Relaxed point defects in TlIn5Se7 (P21/m)

Each is one defect in a periodic cell, named by the atoms that it adds and removes. Nearby atoms may have rearranged, and its site needn't be the most stable one. Unless it was free, the lattice is the bulk crystal's, which may come from another functional.

One Tl vacancy (In30Se42Tl5), relaxed in r2SCAN+rVV10:
77
Lattice="9.4684 4.0676 0.0026 0 12.2027 0 -12.8581 -8.1351 17.5509" pbc="T T T"
In 1.467 5.035 0.646
Se 6.239 5.091 0.603
In 1.467 9.199 0.634
Se 6.256 9.17 0.611
Se 6.252 13.206 0.587
In 1.441 1.02 0.722
Se -0.025 7.119 1.611
Se -0.074 11.192 1.649
Se -0.074 3.042 1.656
In 4.581 3.051 1.824
In 4.558 7.117 1.82
In 4.577 11.18 1.797
Se 3.104 1.008 2.773
Se 3.068 5.079 2.772
Se 3.068 9.158 2.764
Se 6.277 3.042 3.985
Tl -0.538 5.04 4.017
Se 6.258 7.133 3.983
Tl -0.529 9.192 4.012
Se 6.236 11.186 4.007
In 5.453 5.087 5.463
In 5.364 9.135 5.472
In 5.377 13.24 5.468
Se 1.333 3.044 5.637
Se 1.312 11.205 5.637
Se 1.358 7.113 5.663
In 2.81 1.016 6.578
In 2.859 5.045 6.569
In 2.805 9.199 6.587
Se -1.898 1.023 7.171
Se -1.912 5.089 7.157
Se -1.912 9.147 7.158
In -0.149 -1.014 7.936
In -0.133 3.059 7.932
In -0.129 7.111 7.954
Se -4.853 -1.018 8.633
Se -4.847 3.058 8.634
Se -4.853 7.12 8.639
Se 1.483 1.016 8.884
Se 1.503 5.086 8.88
Se 1.478 9.155 8.894
In -3.23 1.024 9.559
In -3.237 5.084 9.577
In -3.235 9.153 9.577
Se -1.473 -1.017 10.382
Se -1.462 3.057 10.376
Se -1.469 7.117 10.382
In -6.235 -1.012 10.894
In -6.234 3.049 10.89
In -6.237 7.122 10.897
Se -4.739 -3.047 11.864
Se -4.732 1.016 11.856
Se -4.742 5.088 11.867
In -8.781 -5.08 12.053
In -8.778 -1.015 12.052
In -8.77 3.048 12.061
Se -9.62 -3.047 13.552
Tl -2.887 -1.016 13.573
Se -9.622 1.015 13.551
Tl -2.879 3.051 13.554
Se -9.62 5.087 13.551
Tl -2.884 7.12 13.574
Se -6.455 -1.012 14.821
Se -6.467 3.045 14.799
Se -6.458 7.13 14.815
In -7.97 -3.043 15.791
In -7.972 1.016 15.791
In -7.955 5.087 15.765
Se -3.354 5.079 15.947
Se -3.32 -3.05 15.99
Se -3.347 1.021 15.956
Se -9.623 -5.087 16.988
Se -9.624 -1.01 16.977
In -4.884 -1.021 16.974
Se -9.63 3.04 16.965
In -4.899 3.049 16.962
In -4.885 7.12 16.969
